Relaxed structures: MgRu on amorphous SiO2

The learned potential PET-MAD made the oxide and the electrode by melting and quenching. DFT then relaxed the atoms toward forces of 0.1 eV/Å.

A periodic stack of oxide and electrode (Mg33O68Ru33Si34), relaxed in r2SCAN:
168
Lattice="10.5 0 0 0 10.5 0 0 0 26.1483" pbc="T T T"
Si 5.363 0.785 0.153
O 8.306 3.055 0.235
O 1.613 5.461 0.17
O 3.948 1.545 0.284
Si 2.15 7.007 0.256
O 3.766 7.272 0.271
O 5.027 9.708 0.428
O 6.437 7.525 0.469
O 8.755 8.908 0.603
Si 2.619 2.356 0.681
Si 4.983 8.144 0.911
O 6.549 1.213 1.175
Si 7.832 7.762 1.267
O 8.753 6.403 1.354
Si 7.929 2.038 1.455
O 3.082 3.647 1.525
O 1.558 7.935 1.46
O 1.668 1.433 1.608
O 9.131 1.002 1.868
O 4.877 7.973 2.531
O 7.62 2.938 2.759
Si 9.034 5.797 2.81
O 7.453 8.099 2.805
Si 1.441 8.7 2.908
O 10.139 4.55 2.961
O 10.404 9.307 2.973
O 5.1 3.627 3.128
Si 3.507 3.725 3.068
Si 9.647 0.242 3.224
Si 1.886 1.117 3.177
O 2.369 10.047 3.18
O 3.155 5.206 3.59
O 7.653 5.425 3.591
Si 6.046 8.123 3.67
O 2.815 2.354 3.773
Si 6.38 2.959 3.801
O 0.4 1.125 3.93
O 9.822 6.624 4.019
O 1.93 7.587 3.975
O 6.01 1.472 4.2
O 8.419 0.178 4.262
O 5.973 9.572 4.305
Si 10.408 5.141 4.506
Si 2.535 6.253 4.677
Si 6.871 0.273 4.855
O 5.933 7.127 4.924
O 6.767 3.687 5.201
Si 7.766 4.933 5.154
O 1.303 5.266 5.233
O 9.312 4.425 5.473
O 3.329 6.515 6.007
Mg 0.72 0.723 6.237
O 7.561 5.992 6.339
O 6.904 0.379 6.431
Si 6.357 7.225 6.597
Mg 3.481 1.999 6.673
Mg 2.675 5.073 7.368
Mg 3.692 7.844 7.511
Mg 8.17 9.913 7.569
Mg 5.392 0.131 7.805
Mg 0.585 8.271 7.902
Mg 9.594 2.822 8.006
Mg 8.773 5.955 8.009
Ru 2.521 10.297 8.236
Ru 1.572 2.209 8.398
Ru 10.436 0.249 8.664
Ru 6.143 7.943 8.651
Mg 6.641 3.286 8.858
Ru 4.005 3.06 9.064
Ru 4.656 5.37 9.238
Ru 1.119 4.506 9.48
Ru 8.71 8.256 9.479
Ru 2.248 6.887 9.668
Ru 3.998 9.625 9.922
Ru 7.109 5.855 10.008
Ru 6.784 10.241 10.082
Ru 8.902 4.205 10.186
Ru 10.33 6.62 10.21
Ru 5.024 1.494 10.524
Ru 10.364 2.067 10.467
Mg 1.169 9.334 10.502
Ru 4.62 7.272 10.813
Ru 9.151 10.458 10.771
Ru 2.293 2.75 10.902
Ru 7.476 1.901 11.104
Ru 6.911 7.997 11.252
Ru 2.988 5.197 11.377
Mg 5.619 4.156 11.556
Ru 3.13 0.591 11.918
Ru 0.516 4.65 11.873
Ru 9.463 8.333 12.02
Ru 3.017 8.576 12.165
Mg 8.421 5.759 12.444
Ru 1.21 7.018 12.44
Mg 5.475 9.866 12.528
Ru 9.036 3.127 12.623
Mg 0.879 2.06 13.056
Ru 3.434 3.051 13.085
Mg 8.293 0.507 13.244
Ru 5.575 2.003 13.265
Mg 4.545 6.559 13.418
Mg 0.75 9.715 13.421
Mg 7.535 8.195 13.923
Ru 2.132 5.156 14.022
Ru 7.494 3.048 14.431
Mg 3.425 0.304 14.491
Ru 2.561 8.043 14.586
Mg 10.117 4.314 14.754
Mg 10.42 7.213 14.758
Mg 4.957 3.938 15.146
Mg 7.367 5.681 15.504
Mg 6.4 0.728 15.605
Mg 2.135 2.987 15.608
Mg 9.693 1.464 15.688
Mg 4.869 8.318 15.998
Mg 2.601 6.181 16.375
Mg 1.26 9.468 16.418
Mg 8.174 8.434 16.829
Mg 7.602 3.145 17.07
Mg 8.273 0.483 18.24
O 4.606 4.21 20.023
O 3.221 9.376 19.985
O 3.291 1.696 20.081
O 4.894 7.015 20.169
O 7.835 0.074 20.295
O 9.89 8.778 20.555
O 5.767 1.932 20.673
Si 4.353 2.756 20.742
Si 4.437 8.507 20.67
O 5.569 9.69 20.678
Si 2.886 0.288 20.781
Si 4.856 5.557 20.943
O 1.283 0.252 21.003
Si 6.413 0.52 21.049
Si 8.555 9.433 21.262
Si 0.333 9.623 21.631
O 6.165 5.191 21.898
O 3.573 5.616 21.946
O 7.464 8.442 21.933
O 3.689 0.276 22.232
O 3.969 8.244 22.211
O 3.794 3.072 22.25
O 9.494 10.258 22.352
O 6.944 0.656 22.573
O 1.124 8.702 22.68
Si 3.511 4.457 23.08
Si 4.054 9.511 23.219
Si 6.833 8.309 23.452
Si 6.2 5.33 23.553
O 6.134 6.918 23.75
O 8.189 2.562 23.818
O 2.089 4.592 23.821
O 5.592 9.357 23.777
Si 7.323 1.217 24.042
O 4.804 4.656 24.08
O 8.189 8.409 24.327
Si 1.408 8.896 24.264
O 7.486 4.856 24.432
O 2.896 9.587 24.366
O 5.913 1.302 24.849
Si 8.561 3.714 24.906
O 10.095 4.284 24.863
O 8.286 0.35 25.011
O 1.562 7.483 24.975
O 0.119 9.611 24.955
Si 1.207 4.353 25.171
Si 9.025 9.448 25.247
O 1.693 2.873 25.628

A periodic stack of oxide and electrode (Mg33O68Ru33Si34), relaxed in r2SCAN:
168
Lattice="10.5 0 0 0 10.5 0 0 0 26.8106" pbc="T T T"
O 3.456 0.706 0.062
O 0.953 6.378 0.224
O 2.466 4.221 0.629
O 5.159 9.297 0.822
Si 6.577 8.546 0.93
O 7.72 9.641 1.234
O 9.884 8.266 1.279
Si 4.121 10.436 1.294
Si 0.268 6.946 1.584
O 9.871 0.397 2.044
O 1.492 2.065 2.009
O 2.883 9.617 1.952
Si 2.322 3.485 2.087
O 6.487 7.426 2.13
Si 9.105 9.471 2.053
O 4.897 1.022 2.203
O 9.889 5.749 2.256
O 1.392 7.471 2.631
Si 0.107 1.639 2.782
O 3.751 3.242 2.787
O 3.96 7.328 2.837
O 9.769 3.051 2.873
Si 2.694 8.344 2.927
O 1.474 4.45 3.071
Si 10.362 4.538 3.251
Si 5.441 7.723 3.328
Si 4.594 2.019 3.447
O 8.748 8.987 3.554
O 5.553 9.353 3.703
O 5.894 2.608 4.203
O 0.407 1.089 4.282
O 2.635 9.011 4.399
O 3.65 1.134 4.458
O 10.049 4.934 4.774
O 5.691 7.352 4.925
O 7.459 4.725 4.964
Si 8.736 8.68 5.141
Si 3.168 10.298 5.212
Si 5.811 8.983 5.293
O 8.721 7.099 5.417
Si 6.683 3.362 5.456
Si 8.755 5.471 5.641
Si 0.333 0.39 5.742
O 10.018 9.471 5.737
O 7.32 9.301 5.795
O 7.825 2.305 6.023
O 4.529 9.731 6.071
O 1.911 0.157 6.182
O 5.657 3.726 6.634
O 10.117 1.338 6.831
O 9.011 5.065 7.163
Si 8.595 1.876 7.473
Mg 0.375 4.578 7.716
Mg 2.664 6.922 7.981
Mg 5.891 2.366 8.096
Mg 5.279 5.089 8.138
Mg 4.235 10.374 8.113
Mg 7.433 9.908 8.924
Mg 0.076 0.945 9.134
Mg 8.348 4.435 9.182
Ru 8.102 1.844 9.617
Mg 3.177 3.381 9.658
Ru 1.407 5.611 9.87
Ru 5.503 0.833 10.133
Ru 0.296 3.458 10.131
Ru 3.747 5.987 10.2
Mg 9.463 7.297 10.188
Mg 1.382 8.659 10.19
Ru 5.917 3.645 10.378
Mg 4.466 8.604 10.383
Mg 2.901 0.696 10.621
Mg 6.548 6.494 10.971
Ru 9.217 9.747 11
Ru 6.983 9.213 11.472
Ru 9.52 5.128 11.632
Ru 6.883 1.847 12.031
Ru 4.369 2.409 12.045
Ru 9.177 2.754 11.957
Mg 0.566 0.908 12.09
Ru 4.681 4.908 12.213
Mg 1.837 3.688 12.336
Mg 1.798 6.606 12.263
Ru 5.072 10.32 12.474
Ru 2.4 9.46 12.588
Ru 7.312 4.371 12.742
Ru 0.132 8.685 12.713
Ru 4.383 7.637 12.9
Mg 8.353 7.186 13.172
Mg 8.62 10.391 13.544
Ru 2.902 1.39 13.57
Ru 5.965 5.985 14.073
Ru 6.246 8.779 14.149
Ru 0.068 2.352 14.233
Mg 0.139 5.158 14.261
Ru 3.158 5.321 14.313
Ru 8.108 2.393 14.414
Mg 5.11 3.375 14.527
Ru 6.198 0.776 14.581
Ru 3.868 9.738 14.58
Ru 2.166 7.739 14.691
Mg 1.048 10.461 14.973
Ru 2.2 3.294 15.219
Mg 7.731 4.635 15.626
Ru 4.527 7.429 15.551
Mg 10.207 7.9 15.655
Ru 3.884 1.297 15.91
Mg 7.251 7.481 16.425
Mg 8.054 0.166 16.578
Ru 6.289 2.249 16.602
Ru 5.33 5.401 16.583
Ru 5.57 9.671 16.616
Mg 10.253 3.143 16.742
Mg 2.329 5.956 16.75
Mg 2.933 9.263 17.056
Mg 3.861 3.453 17.411
Mg 6.763 4.103 18.349
Mg 5.079 7.408 18.339
Mg 5.23 0.833 18.551
O 10.272 3.51 19.196
O 8.009 4.794 20.183
Si 0.404 2.507 20.42
O 2.019 2.664 20.382
Si 9.643 4.548 20.382
O 0.022 0.939 20.516
O 4.501 1.354 20.471
O 5.528 6.311 20.512
O 10.287 8.689 20.575
O 10.275 6.002 20.781
Si 3.48 2.603 21.03
O 4.219 4.021 21.044
Si 7.086 5.927 21.004
O 8.021 7.223 21.134
Si 9.644 7.4 21.338
Si 10.409 10.093 21.419
O 10.143 3.469 21.528
Si 4.896 5.315 21.729
Si 4.512 0.687 22.007
O 3.823 9.735 22.132
O 6.443 5.114 22.301
O 9.018 10.113 22.294
O 1.202 9.969 22.408
O 3.464 1.88 22.504
O 5.928 0.778 22.771
O 3.862 5.859 22.816
O 9.787 7.747 22.953
Si 2.554 9.48 23.151
Si 8.876 9.008 23.51
O 2.504 7.928 23.601
O 7.421 8.334 23.781
O 10.194 1.993 23.928
Si 3.519 6.769 24.122
Si 6.092 0.876 24.404
O 2.885 10.341 24.469
O 4.932 7.448 24.564
O 7.584 1.421 24.766
O 9.326 9.945 24.786
Si 9.186 1.087 24.91
O 4.805 1.726 24.929
Si 6.24 8.342 24.901
O 5.851 9.906 25.026
O 2.108 2.179 25.226
Si 0.546 2.589 25.24
Si 3.324 1.131 25.343
O 2.808 5.84 25.26
O 0.643 4.193 25.532
O 9.986 1.732 26.224
Si 1.736 5.154 26.306
O 6.833 7.824 26.316

A periodic stack of oxide and electrode (Mg33O68Ru33Si34), relaxed in r2SCAN:
168
Lattice="10.5 0 0 0 10.5 0 0 0 27.2929" pbc="T T T"
Si 2.239 5.299 0.052
Si 0.832 9.487 0.22
O 10.485 2.034 0.288
Si 10.104 6.599 0.547
O 0.731 5.435 0.646
O 0.311 8.036 0.627
O 3.154 4.456 1.106
Si 3.265 2.824 1.228
O 5.604 8.38 1.297
O 0.943 10.429 1.522
Si 0.576 1.498 1.724
O 8.963 6.588 1.671
O 4.605 2.243 1.901
O 1.947 2.304 2.03
O 6.38 0.234 2.361
Si 6.141 9.124 2.654
O 9.954 1.612 2.879
Si 5.6 1.541 2.973
Si 8.68 7.196 3.141
O 7.569 8.399 3.079
O 6.533 2.739 3.581
O 10.159 7.537 3.788
O 4.955 9.029 3.761
O 8.116 5.944 3.988
O 4.823 0.994 4.274
O 9.772 3.733 4.311
O 4.03 4.394 4.272
Si 9.724 2.106 4.416
O 1.903 6.007 4.588
O 2.593 10.352 4.745
Si 4.222 10.062 4.828
Si 8.911 4.943 4.982
Si 0.569 6.868 4.989
O 8.265 1.766 5.134
Si 6.995 2.844 5.149
Si 3.422 5.699 5.153
O 0.414 1.431 5.269
O 4.322 6.912 5.525
O 2.884 2.29 5.591
Si 4.034 3.38 5.564
Si 1.913 0.985 5.726
O 7.676 4.203 5.737
O 10.019 5.846 5.762
O 1.078 8.057 5.936
O 5.552 2.848 6.033
O 4.545 9.735 6.361
O 3.464 4.626 6.53
Mg 4.926 7.881 7.118
O 1.879 0.57 7.277
Si 1.506 7.998 7.535
Mg 8.425 8.705 7.807
Mg 3.483 10.142 8.122
Mg 3.623 5.235 8.42
Mg 5.362 2.555 8.489
Mg 0.533 0.386 8.767
Mg 0.58 5.742 8.947
Ru 2.928 7.695 9.216
Mg 6.387 10.396 9.216
Ru 0.195 8.355 9.306
Mg 2.055 2.917 9.588
Mg 6.815 5.065 9.553
Ru 6.482 7.844 9.643
Ru 8.755 7.009 9.791
Ru 4.497 3.828 10.656
Ru 4.593 6.397 10.675
Mg 4.277 1.179 10.897
Ru 2.365 5.307 10.95
Ru 4.42 9.044 10.934
Mg 9.12 9.648 10.912
Ru 1.814 9.441 10.975
Mg 7.132 2.098 11.126
Mg 9.973 4 11.284
Ru 0.933 1.177 11.505
Mg 0.305 7.146 11.711
Ru 7.996 6.252 11.891
Ru 6.712 10.033 11.854
Ru 2.237 3.049 12.199
Ru 6.535 4.423 12.216
Ru 5.892 7.511 12.416
Ru 3.078 7.649 12.645
Ru 4.306 5.427 13.059
Mg 2.991 0.561 13.157
Mg 9.048 0.837 13.197
Ru 4.576 2.912 13.269
Ru 1.446 5.264 13.264
Ru 0.704 9.55 13.287
Ru 6.047 1.168 13.583
Ru 4.996 9.477 13.587
Ru 9.454 5.503 13.707
Mg 8.312 8.358 13.666
Ru 7.941 3.241 13.764
Ru 10.482 3.154 13.812
Ru 0.6 7.413 14.393
Mg 6.911 5.769 14.491
Ru 2.514 3.472 14.659
Ru 0.975 1.063 14.826
Ru 4.937 7.399 14.949
Mg 2.692 9.088 15.032
Ru 2.784 6.218 15.148
Ru 6.726 2.411 15.694
Mg 4.026 1.447 15.794
Mg 4.808 4.373 15.882
Ru 9.161 6.819 15.949
Mg 9.938 9.385 15.939
Mg 6.428 10.119 15.856
Mg 0.464 4.857 16.035
Mg 9.304 1.9 16.093
Mg 8.012 4.509 16.827
Mg 6.854 7.351 16.946
Ru 1.359 7.64 16.874
Mg 3.933 8.205 17.399
Mg 1.597 10.35 17.404
Mg 2.629 5.63 17.853
Mg 6.489 1.854 18.13
Mg 9.89 7.261 18.467
O 7.212 1.406 20.052
O 9.614 2.552 20.358
O 9.74 10.339 20.54
Si 8.813 1.178 20.669
O 10.18 7.615 20.804
O 0.299 4.914 21.038
O 5.623 10.438 21.525
Si 6.587 1.235 21.64
Si 10.017 3.567 21.557
Si 9.997 9.085 21.588
Si 0.323 6.387 21.744
O 8.143 1.148 22.163
O 1.808 6.847 22.203
O 8.721 4.105 22.409
O 3.554 8.869 22.406
O 8.623 8.982 22.421
O 0.848 9.22 22.518
O 5.839 2.268 22.648
O 0.38 2.652 22.594
Si 4.899 9.672 22.788
Si 2.14 8.266 22.945
O 9.867 6.326 23.059
O 6.094 8.704 23.334
Si 9.108 5.035 23.705
Si 7.656 9.037 23.707
O 4.484 0.364 23.823
Si 5.117 1.855 24.073
Si 0.267 2.721 24.219
O 7.666 10.474 24.427
O 4.074 3.002 24.488
O 2.311 8.008 24.541
O 10.226 4.218 24.558
O 7.834 5.461 24.602
O 1.676 2.283 24.831
O 8.242 8.005 24.761
O 9.747 1.711 24.931
O 6.065 1.715 25.373
Si 2.881 3.023 25.585
Si 7.979 6.71 25.655
Si 7.054 0.523 25.825
O 2.367 4.511 25.927
Si 2.936 8.082 26.049
O 4.526 8.265 26.027
O 9.336 6.393 26.444
Si 9.702 1.168 26.452
O 10.291 10.159 26.468
O 6.728 7.038 26.616
O 6.453 9.767 26.605
O 8.139 1.162 26.822
O 2.269 9.347 26.793
O 3.256 2.276 26.972
O 2.718 6.783 26.977
Si 5.82 8.345 26.99

A periodic stack of oxide and electrode (Mg33O68Ru33Si34), relaxed in r2SCAN:
168
Lattice="10.5 0 0 0 10.5 0 0 0 26.5523" pbc="T T T"
Si 7.524 3.854 0.287
O 6.179 4.74 0.328
O 3.644 8.466 0.278
O 0.164 2.655 0.673
Si 4.686 5.105 0.824
O 8.835 4.61 0.877
O 8.076 8.306 0.884
O 2.732 2.026 0.981
O 7.335 2.543 1.235
Si 10.189 3.969 1.471
O 0.913 5.031 1.467
O 4.706 6.511 1.649
Si 3.706 7.784 1.768
O 4.238 3.963 1.879
O 5.088 1.433 1.968
Si 3.805 2.429 2.096
O 9.939 9.659 2.075
O 2.237 7.211 2.157
Si 9.038 8.306 2.161
O 10.068 7.081 2.329
Si 6.554 1.885 2.474
Si 0.975 6.291 2.484
O 4.179 8.835 2.93
O 7.456 0.671 3.102
O 1.084 1.09 3.052
O 9.91 3.664 3.063
Si 0.278 10.224 3.305
O 8.072 8.368 3.483
O 3.25 2.307 3.623
O 6.266 2.916 3.721
O 7.587 5.798 3.824
O 1.213 9.085 3.944
O 1.019 5.575 3.97
Si 1.914 1.74 4.311
Si 0.191 4.224 4.366
Si 7.232 7.322 4.356
O 9.755 0.093 4.51
Si 8.251 0.626 4.521
Si 4.577 8.847 4.531
O 5.7 7.66 4.619
O 1.107 3.019 4.96
O 8.298 2.149 5.091
Si 6.812 2.806 5.236
O 5.189 10.166 5.225
Si 8.064 5.329 5.324
O 2.139 0.533 5.393
O 3.24 8.527 5.409
Si 1.854 9.38 5.427
O 9.571 4.721 5.502
O 7.633 10.202 5.691
O 6.992 4.274 5.898
O 7.878 6.902 5.881
O 5.999 1.86 6.267
Si 6.187 0.084 6.565
O 0.831 8.953 6.582
Mg 9.553 9.8 7.176
Mg 2.695 4.514 7.678
Mg 9.697 4.668 7.935
Mg 7.491 7.411 7.92
Mg 0.881 7.609 8.134
Mg 6.052 2.488 8.298
Mg 3.331 0.69 8.605
Ru 6.957 10.16 8.747
Mg 1.059 2.608 9.203
Mg 8.828 1.477 9.294
Ru 6.805 5.231 9.534
Mg 3.75 6.677 9.547
Ru 1.167 5.287 9.651
Ru 9.031 9.112 9.734
Ru 9.234 6.553 9.818
Mg 0.923 10.327 10.025
Ru 5.346 0.511 10.189
Mg 4.026 3.33 10.34
Ru 9.463 3.949 10.465
Mg 6.298 7.989 10.491
Ru 3.47 9.332 10.624
Mg 1.24 7.712 10.989
Mg 7.042 3.048 11.123
Ru 5.258 5.42 11.473
Ru 2.574 1.386 11.568
Ru 1.278 3.454 11.667
Ru 10.034 1.575 11.802
Ru 2.691 5.458 11.785
Ru 7.867 5.583 11.773
Mg 7.656 10.447 11.867
Ru 10.404 5.731 12.018
Ru 8.907 7.885 11.992
Ru 5.467 1.627 12.534
Ru 5.055 9.703 12.506
Ru 10.411 9.726 12.543
Ru 2.272 9.566 12.741
Mg 4.016 7.337 12.836
Ru 9.107 3.677 13.038
Ru 6.704 7.919 13.126
Mg 3.622 3.473 13.293
Ru 1.234 1.556 13.775
Ru 7.443 2.164 13.84
Mg 6.35 4.838 13.961
Ru 3.625 0.751 14.078
Ru 8.8 6.301 14.128
Mg 0.975 7.562 14.054
Ru 9.32 0.745 14.227
Mg 0.911 4.353 14.287
Ru 8.812 8.849 14.534
Mg 6.387 10.26 14.795
Ru 3.738 8.842 14.939
Ru 5.38 2.465 15.204
Mg 3.484 5.816 15.336
Ru 1.74 0.032 15.665
Mg 6.348 7.47 15.686
Ru 2.678 2.605 15.756
Mg 8.702 4.322 15.848
Ru 10.398 2.235 15.901
Mg 9.683 7.102 16.508
Mg 7.647 1.797 16.658
Mg 9.783 10.136 16.75
Mg 4.214 0.464 16.751
Mg 2.165 8.212 17.006
Mg 1.197 4.401 17.211
Mg 4.971 3.87 17.349
Mg 1.411 1.388 18.05
O 6.345 4.268 18.624
Si 3.47 4.409 19.768
O 1.349 1.536 19.956
Si 6.298 3.957 20.172
O 1.996 4.052 20.381
O 7.32 2.708 20.534
O 4.7 3.64 20.581
Si 1.063 2.778 20.875
O 9.957 3.208 20.859
O 6.699 5.22 21.147
O 9.082 0.784 21.402
Si 8.662 2.369 21.37
O 8.705 6.884 21.413
O 0.116 9.032 21.397
Si 7.473 6.133 22.196
Si 9.746 7.854 22.168
Si 9.842 10.206 22.313
O 1.406 2.604 22.473
O 8.312 2.687 22.918
O 6.531 7.287 22.882
O 8.888 9.024 22.977
O 0.144 6.948 23.173
O 8.081 5.267 23.423
O 0.153 0.318 23.604
Si 1.286 3.451 23.823
O 2.337 4.697 23.773
Si 8.654 3.853 23.959
O 10.262 3.938 24.128
Si 6.119 8.056 24.232
O 4.759 9.016 24.236
O 3.076 7.089 24.516
Si 0.263 7.224 24.77
Si 2.554 5.663 25.04
O 0.967 8.675 24.97
O 7.21 8.938 24.984
O 1.813 2.688 25.144
Si 0.303 10.141 25.091
O 7.89 3.455 25.329
Si 4.113 7.99 25.344
O 5.49 7.065 25.401
O 9.281 7.318 25.41
O 1.061 6.067 25.565
O 9.365 9.974 25.808
Si 8.473 8.638 25.891
O 1.202 0.451 26.142
O 3.547 5.123 26.206
Si 1.477 1.979 26.536

A periodic stack of oxide and electrode (Mg33O68Ru33Si34), relaxed in r2SCAN:
168
Lattice="10.5 0 0 0 10.5 0 0 0 26.9891" pbc="T T T"
O 1.392 1.798 0.154
Si 0.517 3.181 0.309
O 1.085 4.665 0.549
O 4.599 8 0.492
O 7.106 9.843 0.494
O 0.854 9.74 0.744
O 0.214 7.155 1.092
Si 5.616 5.113 1.369
O 6.931 6.136 1.536
O 10.013 2.998 1.562
O 4.152 5.759 1.641
Si 3.922 7.374 1.811
Si 0.915 8.463 1.763
O 2.438 7.958 2.035
Si 7.374 10.162 2.048
O 8.953 0.014 2.202
O 6.412 0.941 2.436
O 6.151 4.234 2.679
Si 7.347 5.371 2.953
O 7.074 8.867 3.007
Si 9.738 3.424 3.09
O 8.837 4.789 3.144
O 4.744 7.764 3.14
O 0.168 8.885 3.147
Si 9.907 10.301 3.517
O 8.986 2.189 3.733
O 0.686 0.774 3.897
Si 5.929 1.444 3.904
Si 6.165 7.854 3.89
O 0.6 3.459 4.026
O 4.37 1.882 4.143
O 6.98 6.453 4.108
O 6.049 0.052 4.74
O 6.949 2.345 4.747
O 8.866 10.451 4.783
Si 0.75 2.067 4.903
Si 8.406 1.539 5.181
O 5.696 8.215 5.45
Si 3.727 1.478 5.601
O 2.197 2.029 5.684
Si 5.278 9.726 5.845
O 3.739 10.319 5.79
O 9.976 1.973 5.997
O 7.714 1.252 6.73
O 4.766 2.025 6.789
O 5.775 10.152 7.353
Si 6.249 1.339 7.654
Mg 9.331 1.307 7.914
Mg 5.895 6.819 8.404
Mg 4.492 3.21 8.639
Mg 9.773 7.937 8.809
Mg 4.212 9.642 8.809
Mg 8.573 4.157 8.944
Mg 1.557 4.364 9.15
Mg 2.805 7.173 9.36
Mg 7.043 9.773 9.581
Ru 6.761 2.13 9.71
Mg 1.58 0.862 9.759
Ru 6.223 4.921 10.105
Ru 10.183 5.771 10.337
Ru 7.837 6.844 10.314
Ru 4.612 1.052 10.454
Ru 9.047 1.549 10.475
Ru 3.948 5.087 10.63
Ru 5.214 8.017 10.657
Ru 0.947 8.58 10.744
Ru 2.884 2.943 11.011
Ru 9.27 9.685 11.07
Ru 0.219 3.122 11.167
Ru 3.162 9.401 11.42
Ru 1.671 6.148 11.538
Ru 8.359 4.598 11.624
Mg 5.652 3.214 12.09
Ru 7.267 8.461 12.071
Mg 6.765 0.586 12.2
Mg 0.731 0.313 12.293
Mg 6.03 6.033 12.536
Ru 3.628 7.113 12.465
Mg 9.52 7.173 12.485
Ru 3.532 1.153 12.703
Ru 1.539 2.489 13.172
Mg 9.161 2.358 13.331
Mg 3.256 4.462 13.32
Mg 0.227 4.844 13.333
Mg 1.556 8.373 13.539
Mg 4.848 9.33 13.68
Ru 8.052 4.997 13.967
Mg 9.183 9.636 13.96
Ru 7.27 7.718 14.303
Ru 4.907 1.877 14.555
Ru 5.635 4.228 14.711
Ru 4.382 6.635 14.732
Ru 1.433 0.385 14.89
Ru 9.551 6.869 15.2
Mg 6.811 0.317 15.499
Ru 7.602 3.004 15.46
Ru 1.44 3.18 15.459
Mg 1.733 6.218 15.501
Ru 9.83 4.351 15.788
Ru 0.285 8.812 15.918
Ru 3.521 4.401 16.019
Ru 3.296 1.408 16.145
Ru 5.661 8.248 16.093
Mg 9.829 1.321 16.193
Mg 2.966 8.996 16.233
Mg 7.081 5.887 16.452
Mg 8.234 8.689 17.022
Mg 5.417 2.903 17.185
Mg 4.222 6.481 17.561
Mg 0.011 6.462 17.756
Mg 5 10.243 17.782
Mg 8.424 3.593 17.949
Mg 2.293 3.038 18.066
O 7.355 4.494 19.301
Si 10.4 4.236 19.617
O 0.742 5.847 19.694
O 1.1 2.958 19.864
Si 7.863 4.746 20.788
O 2.019 0.516 20.918
O 9.427 4.156 20.962
O 1.946 8.15 20.995
Si 1.105 1.883 21.147
Si 1.349 6.584 21.079
O 10.1 1.16 21.22
O 8.045 6.333 21.18
O 9.089 8.729 21.251
O 2.44 5.464 21.568
Si 1.859 9.613 21.79
O 6.842 4.072 21.868
Si 9.547 10.206 21.852
Si 9.064 7.259 22.021
O 0.079 6.668 22.055
O 1.732 2.905 22.317
O 4.256 3.683 22.528
O 8.157 0.091 22.552
Si 2.715 4.224 22.619
O 0.423 9.722 22.58
Si 5.827 3.431 22.938
O 2.892 9.8 23.023
O 6.209 1.838 23.11
O 8.652 7.208 23.595
Si 7.518 1.053 23.663
O 8.711 2.091 24.062
O 2.467 5 24.058
O 1.961 7.746 24.161
O 6.059 4.094 24.383
Si 2.396 9.307 24.496
Si 2.687 6.428 24.817
O 7.259 0.166 24.993
O 4.264 6.765 25.022
Si 8.749 6.876 25.184
O 1.312 10.281 25.231
O 6.157 8.422 25.442
O 3.672 9.303 25.474
Si 9.044 2.292 25.63
O 7.653 5.743 25.606
O 10.154 6.231 25.7
Si 6.83 4.353 25.764
O 10.258 3.321 25.865
Si 4.668 8.097 25.877
O 8.619 8.355 25.882
Si 7.346 9.368 25.969
O 7.728 3.057 26.224
O 9.623 0.881 26.29
O 2.154 6.512 26.341
Si 0.682 0.398 26.61
O 5.673 4.458 26.903
Si 0.705 6.128 26.929
